Relaxed structures from a DFT study of these cases:
- W on Nb's site in NbSi2 (P6222)
- W on Si's site in NbSi2 (P6222)

They can include metastable forms and reference structures, such as a clean host or a free molecule. Learned potentials proposed many of the starting structures, and made any amorphous part.

A periodic cell (Nb80Si162W), relaxed in r2SCAN:
243
Lattice="14.3803 0 0 -7.1902 12.4537 0 0 0 19.755" pbc="T T T"
Si 1.131 0.673 1.093
Si 5.932 0.658 1.097
Si 10.746 0.669 1.097
W -1.198 2.076 1.097
Nb 3.584 2.076 1.098
Nb 8.399 2.076 1.098
Si 1.238 3.482 1.097
Si 6.051 3.493 1.097
Si 10.853 3.478 1.093
Si -1.249 4.794 1.102
Si 3.536 4.809 1.097
Si 8.332 4.81 1.097
Nb -3.591 6.219 1.097
Nb 1.193 6.217 1.097
Nb 5.993 6.227 1.097
Si -1.142 7.643 1.098
Si 3.654 7.645 1.098
Si 8.446 7.644 1.097
Si -3.653 8.961 1.097
Si 1.14 8.96 1.098
Si 5.935 8.962 1.098
Nb -5.996 10.386 1.097
Nb -1.199 10.378 1.097
Nb 3.601 10.387 1.097
Si -3.539 11.795 1.097
Si 1.257 11.796 1.097
Si 6.042 11.811 1.102
Nb 2.386 0.01 3.284
Nb 7.189 0 3.292
Si -0.014 1.32 3.275
Si 4.793 1.318 3.289
Si 9.59 1.312 3.291
Si 2.394 2.839 3.291
Si 7.191 2.833 3.289
Si 11.998 2.831 3.275
Nb 9.597 4.141 3.284
Nb 0 4.157 3.293
Nb 4.794 4.151 3.292
Si -2.396 5.464 3.291
Si 2.396 5.472 3.293
Si 7.193 5.467 3.291
Si 0.003 6.985 3.293
Si 4.793 6.985 3.291
Si 9.587 6.985 3.29
Nb -2.397 8.301 3.292
Nb 2.397 8.302 3.291
Nb 7.19 8.304 3.292
Si -4.794 9.62 3.29
Si 0 9.62 3.291
Si 4.791 9.62 3.293
Si -2.4 11.138 3.291
Si 2.397 11.133 3.293
Si 7.189 11.141 3.291
Nb 4.793 12.448 3.293
Si 3.649 0.659 5.483
Si 8.447 0.658 5.487
Si 13.24 0.66 5.485
Nb 1.194 2.076 5.481
Nb 5.992 2.076 5.484
Nb 10.79 2.075 5.481
Si -1.256 3.491 5.485
Si 3.537 3.493 5.487
Si 8.334 3.492 5.483
Si 1.257 4.81 5.487
Si 6.051 4.81 5.486
Si 10.843 4.807 5.485
Nb -1.196 6.224 5.484
Nb 3.597 6.227 5.487
Nb 8.389 6.227 5.485
Si -3.653 7.643 5.486
Si 1.141 7.645 5.488
Si 5.935 7.644 5.486
Si -1.142 8.961 5.486
Si 3.652 8.96 5.488
Si 8.446 8.962 5.486
Nb -3.596 10.378 5.485
Nb 1.197 10.378 5.487
Nb 5.99 10.381 5.484
Si -6.05 11.798 5.485
Si -1.257 11.795 5.486
Si 3.537 11.795 5.487
Si 1.141 0.66 7.68
Si 5.934 0.659 7.681
Si 10.729 0.66 7.68
Nb -1.198 2.076 7.68
Nb 3.595 2.076 7.681
Nb 8.389 2.076 7.681
Si 1.255 3.491 7.68
Si 6.05 3.492 7.681
Si 10.843 3.491 7.68
Si -1.255 4.809 7.681
Si 3.537 4.81 7.682
Si 8.332 4.809 7.681
Nb -3.595 6.226 7.68
Nb 1.198 6.227 7.682
Nb 5.992 6.227 7.681
Si -1.141 7.642 7.681
Si 3.653 7.644 7.683
Si 8.446 7.644 7.681
Si -3.653 8.961 7.681
Si 1.141 8.961 7.683
Si 5.935 8.963 7.681
Nb -5.992 10.379 7.68
Nb -1.199 10.378 7.681
Nb 3.595 10.378 7.682
Si -3.539 11.796 7.681
Si 1.256 11.795 7.682
Si 6.049 11.795 7.681
Nb 2.396 0 9.877
Nb 7.19 0 9.877
Nb 11.983 0 9.877
Si 0 1.318 9.877
Si 4.793 1.318 9.877
Si 9.587 1.318 9.877
Si 2.396 2.834 9.877
Si 7.191 2.834 9.877
Si 11.984 2.834 9.877
Nb 0 4.151 9.877
Nb 4.794 4.151 9.877
Nb 9.587 4.151 9.877
Si -2.397 5.468 9.877
Si 2.397 5.468 9.878
Si 7.191 5.469 9.877
Si 0 6.985 9.878
Si 4.794 6.985 9.878
Si 9.587 6.985 9.877
Nb -2.397 8.302 9.877
Nb 2.397 8.302 9.878
Nb 7.19 8.302 9.877
Si -4.794 9.62 9.877
Si 0 9.62 9.878
Si 4.794 9.62 9.878
Si -2.397 11.136 9.877
Si 2.397 11.137 9.878
Si 7.19 11.137 9.877
Si 3.652 0.659 12.072
Si 8.446 0.659 12.072
Si 13.239 0.659 12.073
Nb 1.198 2.076 12.073
Nb 5.992 2.076 12.072
Nb 10.785 2.075 12.073
Si -1.256 3.492 12.073
Si 3.537 3.493 12.072
Si 8.331 3.493 12.072
Si 1.255 4.81 12.073
Si 6.049 4.81 12.072
Si 10.843 4.81 12.073
Nb -1.198 6.226 12.073
Nb 3.595 6.227 12.073
Nb 8.389 6.227 12.073
Si -3.652 7.643 12.073
Si 1.141 7.643 12.073
Si 5.935 7.644 12.073
Si -1.141 8.961 12.073
Si 3.653 8.962 12.073
Si 8.446 8.962 12.073
Nb -3.595 10.378 12.073
Nb 1.198 10.378 12.073
Nb 5.992 10.379 12.073
Si -6.05 11.795 12.073
Si -1.256 11.795 12.072
Si 3.538 11.795 12.073
Si 1.141 0.66 14.269
Si 5.934 0.659 14.267
Si 10.73 0.659 14.27
Nb -1.198 2.076 14.27
Nb 3.595 2.076 14.268
Nb 8.388 2.076 14.268
Si 1.254 3.493 14.27
Si 6.049 3.493 14.267
Si 10.843 3.492 14.269
Si -1.255 4.809 14.27
Si 3.537 4.81 14.268
Si 8.333 4.81 14.269
Nb -3.594 6.226 14.27
Nb 1.198 6.227 14.269
Nb 5.992 6.227 14.269
Si -1.141 7.643 14.269
Si 3.652 7.644 14.269
Si 8.446 7.644 14.269
Si -3.653 8.961 14.269
Si 1.141 8.961 14.269
Si 5.934 8.962 14.269
Nb -5.992 10.379 14.27
Nb -1.199 10.378 14.269
Nb 3.595 10.378 14.269
Si -3.539 11.795 14.269
Si 1.256 11.795 14.268
Si 6.048 11.796 14.27
Nb 2.395 0.003 16.466
Nb 11.986 0.004 16.469
Si -0.002 1.318 16.465
Si 4.794 1.317 16.462
Si 9.587 1.317 16.462
Si 2.397 2.835 16.462
Si 7.189 2.834 16.462
Si 11.985 2.833 16.465
Nb -0.002 4.147 16.469
Nb 9.589 4.148 16.466
Nb 4.794 4.153 16.463
Si -2.394 5.467 16.465
Si 2.397 5.468 16.463
Si 7.191 5.469 16.464
Si -0.001 6.982 16.467
Si 4.794 6.986 16.464
Si 9.588 6.985 16.464
Nb -2.397 8.302 16.465
Nb 2.397 8.302 16.466
Nb 7.19 8.303 16.465
Si -4.794 9.62 16.464
Si 0 9.618 16.464
Si 4.794 9.623 16.467
Si -2.397 11.136 16.464
Si 2.397 11.137 16.463
Si 7.188 11.138 16.465
Nb -0.001 12.452 16.463
Si 3.654 0.661 18.657
Si 8.443 0.661 18.657
Si 13.244 0.672 18.675
Nb 1.203 2.073 18.656
Nb 5.992 2.076 18.659
Nb 10.78 2.078 18.656
Si -1.26 3.479 18.675
Si 3.54 3.49 18.657
Si 8.33 3.49 18.657
Si 1.259 4.805 18.659
Si 6.049 4.81 18.659
Si 10.846 4.807 18.659
Nb -1.195 6.213 18.666
Nb 3.595 6.228 18.658
Nb 8.39 6.226 18.658
Si -3.653 7.644 18.66
Si 1.141 7.643 18.661
Si 5.934 7.647 18.659
Si -1.141 8.958 18.659
Si 3.652 8.962 18.661
Si 8.446 8.961 18.66
Nb -3.596 10.379 18.658
Nb 1.198 10.377 18.658
Nb 5.988 10.392 18.666
Si -6.053 11.798 18.659
Si -1.256 11.795 18.659
Si 3.535 11.8 18.659

A periodic cell (Nb81Si161W), relaxed in r2SCAN:
243
Lattice="14.3803 0 0 -7.1902 12.4537 0 0 0 19.755" pbc="T T T"
Nb 3.62 2.066 1.004
Si 1.159 0.697 1.087
Si 5.936 0.657 1.091
Si 10.725 0.659 1.096
Nb 8.387 2.076 1.097
Nb 13.166 2.071 1.088
Si 1.25 3.489 1.062
Si 6.044 3.488 1.091
Si 10.837 3.492 1.096
Si -1.261 4.807 1.08
Si 3.524 4.798 1.107
Si 8.329 4.809 1.095
Nb 1.202 6.234 1.09
Nb 5.99 6.225 1.099
Nb 10.784 6.226 1.097
Si -1.143 7.644 1.095
Si 3.656 7.648 1.097
Si 8.443 7.643 1.098
Si -3.652 8.963 1.094
Si 1.142 8.967 1.097
Si 5.938 8.962 1.098
Nb -1.196 10.379 1.097
Nb 3.597 10.381 1.099
Nb 8.382 10.379 1.093
Si -3.529 11.796 1.075
Si 1.256 11.796 1.097
Si 6.046 11.794 1.094
Nb 7.186 0.007 3.293
Nb 11.988 0.007 3.292
Si 0.024 1.342 3.3
Si 4.77 1.342 3.285
Si 9.587 1.321 3.292
W 2.397 2.692 3.292
Si 7.192 2.83 3.294
Si 11.981 2.83 3.291
Nb 0.001 4.148 3.262
Nb 4.792 4.148 3.323
Nb 9.587 4.154 3.292
Si -2.397 5.468 3.292
Si 2.397 5.459 3.292
Si 7.19 5.468 3.293
Si 0.001 6.988 3.29
Si 4.793 6.988 3.295
Si 9.587 6.985 3.292
Nb -2.397 8.307 3.29
Nb 2.397 8.297 3.292
Nb 7.19 8.307 3.295
Si -4.793 9.615 3.292
Si 0.001 9.623 3.294
Si 4.792 9.623 3.291
Si -2.392 11.141 3.293
Si 2.397 11.142 3.292
Si 7.186 11.141 3.292
Nb -4.793 12.434 3.292
Si 3.635 0.697 5.498
Si 8.448 0.659 5.489
Si 13.237 0.657 5.494
Nb 6.007 2.071 5.497
Nb 10.787 2.076 5.488
Si -1.251 3.488 5.494
Si 3.544 3.489 5.523
Si 8.336 3.492 5.489
Si 1.27 4.798 5.478
Si 6.055 4.807 5.505
Si 10.845 4.809 5.49
Nb -1.196 6.225 5.486
Nb 3.591 6.234 5.495
Nb 8.39 6.226 5.488
Si -3.65 7.643 5.487
Si 1.137 7.648 5.488
Si 5.937 7.644 5.49
Si -1.145 8.962 5.487
Si 3.651 8.967 5.488
Si 8.445 8.963 5.491
Nb -3.589 10.379 5.492
Nb 1.197 10.381 5.486
Nb 5.989 10.379 5.488
Si -6.058 11.796 5.51
Si -1.253 11.794 5.491
Si 3.538 11.796 5.488
Nb 1.173 2.066 5.581
Si 1.137 0.645 7.726
Si 5.928 0.657 7.687
Si 10.729 0.66 7.685
Nb -1.197 2.075 7.697
Nb 3.59 2.072 7.711
Nb 8.387 2.075 7.684
Si 1.266 3.509 7.72
Si 6.048 3.488 7.693
Si 10.847 3.49 7.686
Si -1.255 4.81 7.685
Si 3.533 4.811 7.694
Si 8.331 4.809 7.684
Nb -3.595 6.226 7.684
Nb 1.201 6.232 7.686
Nb 5.99 6.225 7.686
Si -1.141 7.64 7.683
Si 3.649 7.648 7.689
Si 8.446 7.64 7.684
Si -3.653 8.961 7.684
Si 1.139 8.964 7.683
Si 5.937 8.963 7.686
Nb -1.202 10.376 7.684
Nb 3.597 10.379 7.685
Nb 8.388 10.373 7.69
Si -3.542 11.795 7.689
Si 1.256 11.794 7.684
Si 6.047 11.792 7.694
Nb 7.191 -0.001 9.878
Si -0.003 1.319 9.889
Si 4.793 1.316 9.886
Si 9.587 1.318 9.879
Si 2.398 2.839 9.895
Si 7.191 2.833 9.879
Si 11.981 2.834 9.883
Nb -0.005 4.156 9.89
Nb 4.794 4.157 9.887
Nb 9.587 4.151 9.878
Si -2.398 5.469 9.878
Si 2.395 5.475 9.885
Si 7.191 5.468 9.88
Si 0 6.986 9.877
Si 4.793 6.985 9.881
Si 9.587 6.984 9.878
Nb -2.396 8.302 9.878
Nb 2.395 8.304 9.88
Nb 7.19 8.301 9.88
Si -4.793 9.618 9.881
Si -0.001 9.62 9.878
Si 4.793 9.619 9.88
Si -2.397 11.135 9.878
Si 2.396 11.137 9.878
Si 7.19 11.134 9.884
Nb -4.792 12.449 9.895
Nb 4.792 12.452 9.884
Si 3.655 0.658 12.077
Si 8.446 0.659 12.072
Si 13.238 0.657 12.076
Nb 1.197 2.076 12.077
Nb 5.994 2.076 12.073
Nb 10.785 2.075 12.074
Si -1.259 3.493 12.077
Si 3.538 3.496 12.076
Si 8.332 3.493 12.073
Si 1.256 4.812 12.076
Si 6.052 4.811 12.075
Si 10.842 4.81 12.073
Nb -1.199 6.227 12.072
Nb 3.596 6.23 12.075
Nb 8.389 6.227 12.073
Si -3.653 7.643 12.072
Si 1.139 7.646 12.073
Si 5.935 7.645 12.074
Si -1.141 8.961 12.072
Si 3.652 8.962 12.074
Si 8.446 8.96 12.074
Nb -3.595 10.377 12.073
Nb 1.197 10.379 12.072
Nb 5.99 10.377 12.075
Si -6.053 11.793 12.078
Si -1.255 11.794 12.071
Si 3.536 11.794 12.074
Si 1.138 0.658 14.263
Si 5.936 0.657 14.264
Si 10.728 0.659 14.268
Nb 3.596 2.076 14.263
Nb 8.389 2.075 14.266
Nb 13.18 2.076 14.267
Si 1.255 3.496 14.264
Si 6.052 3.493 14.263
Si 10.842 3.493 14.267
Si -1.258 4.811 14.265
Si 3.537 4.812 14.264
Si 8.332 4.81 14.267
Nb -3.596 6.227 14.267
Nb 1.198 6.23 14.265
Nb 5.993 6.227 14.268
Si -1.142 7.645 14.266
Si 3.654 7.646 14.267
Si 8.446 7.643 14.268
Si -3.652 8.96 14.266
Si 1.142 8.962 14.266
Si 5.934 8.961 14.268
Nb -5.992 10.377 14.267
Nb -1.197 10.377 14.265
Nb 3.596 10.379 14.268
Si -3.534 11.793 14.262
Si 1.258 11.794 14.266
Si 6.048 11.794 14.268
Si 2.396 2.839 16.445
Nb 4.798 4.156 16.45
Nb -4.795 12.449 16.445
Nb 11.983 -0.001 16.462
Si 0 1.316 16.454
Si 4.797 1.319 16.451
Si 9.587 1.318 16.461
Si 7.192 2.834 16.457
Si 11.983 2.833 16.461
Nb -0.001 4.157 16.453
Nb 9.587 4.151 16.462
Si -2.397 5.468 16.46
Si 2.398 5.475 16.455
Si 7.192 5.469 16.462
Si 0 6.985 16.459
Si 4.794 6.986 16.463
Si 9.587 6.984 16.462
Nb -2.397 8.301 16.46
Nb 2.399 8.304 16.46
Nb 7.19 8.302 16.462
Si -4.794 9.618 16.458
Si 0 9.619 16.46
Si 4.794 9.62 16.462
Si -2.397 11.134 16.456
Si 2.397 11.137 16.462
Si 7.19 11.135 16.462
Nb 0.002 12.452 16.456
Si 3.656 0.645 18.614
Nb 1.203 2.072 18.629
Nb 5.99 2.075 18.643
Si -1.255 3.488 18.647
Si 3.528 3.509 18.62
Si 1.26 4.811 18.646
Si -1.254 11.792 18.646
Si 8.445 0.66 18.655
Si 13.246 0.657 18.653
Nb 10.787 2.075 18.656
Si 8.327 3.49 18.654
Si 6.049 4.81 18.655
Si 10.842 4.809 18.656
Nb -1.196 6.225 18.654
Nb 3.593 6.232 18.654
Nb 8.389 6.226 18.656
Si -3.652 7.64 18.656
Si 1.144 7.648 18.651
Si 5.935 7.64 18.657
Si -1.144 8.963 18.654
Si 3.654 8.964 18.657
Si 8.447 8.961 18.656
Nb -3.595 10.373 18.65
Nb 1.196 10.379 18.655
Nb 5.995 10.376 18.656
Si -6.045 11.795 18.65
Si 3.537 11.794 18.656
